Relaxed crystal structures

Sr4Mo3O10 (I4/mmm), relaxed in r2SCAN:
{"group": "I4/mmm", "cell": {"a": 3.979, "c": 28.521}, "sites": [["Sr", "4e", 0, 0, 0.2963], ["Sr", "4e", 0, 0, 0.4307], ["Mo", "2a", 0, 0, 0], ["Mo", "4e", 0, 0, 0.1397], ["O", "4c", 0, 0.5, 0], ["O", "4e", 0, 0, 0.0684], ["O", "4e", 0, 0, 0.2115], ["O", "8g", 0, 0.5, 0.1388]]}

Ca4Mo3O10 (I4/mmm), relaxed in r2SCAN:
{"group": "I4/mmm", "cell": {"a": 3.933, "c": 27.627}, "sites": [["Ca", "4e", 0, 0, 0.2952], ["Ca", "4e", 0, 0, 0.4296], ["Mo", "2a", 0, 0, 0], ["Mo", "4e", 0, 0, 0.1428], ["O", "4c", 0, 0.5, 0], ["O", "4e", 0, 0, 0.0702], ["O", "4e", 0, 0, 0.2158], ["O", "8g", 0, 0.5, 0.1417]]}

Ba4Cr3O10 (I4/mmm), relaxed in r2SCAN:
{"group": "I4/mmm", "cell": {"a": 3.97, "c": 28.407}, "sites": [["Ba", "4e", 0, 0, 0.3007], ["Ba", "4e", 0, 0, 0.4334], ["Cr", "2a", 0, 0, 0], ["Cr", "4e", 0, 0, 0.1352], ["O", "4c", 0, 0.5, 0], ["O", "4e", 0, 0, 0.067], ["O", "4e", 0, 0, 0.2007], ["O", "8g", 0, 0.5, 0.1355]]}
